Relaxed crystal structures

VB (Cmcm), relaxed in PBEsol:
{"group": "Cmcm", "cell": {"a": 3.015, "b": 7.97, "c": 2.947}, "sites": [["V", "4c", 0, 0.1476, 0.25], ["B", "4c", 0, 0.4371, 0.25]]}
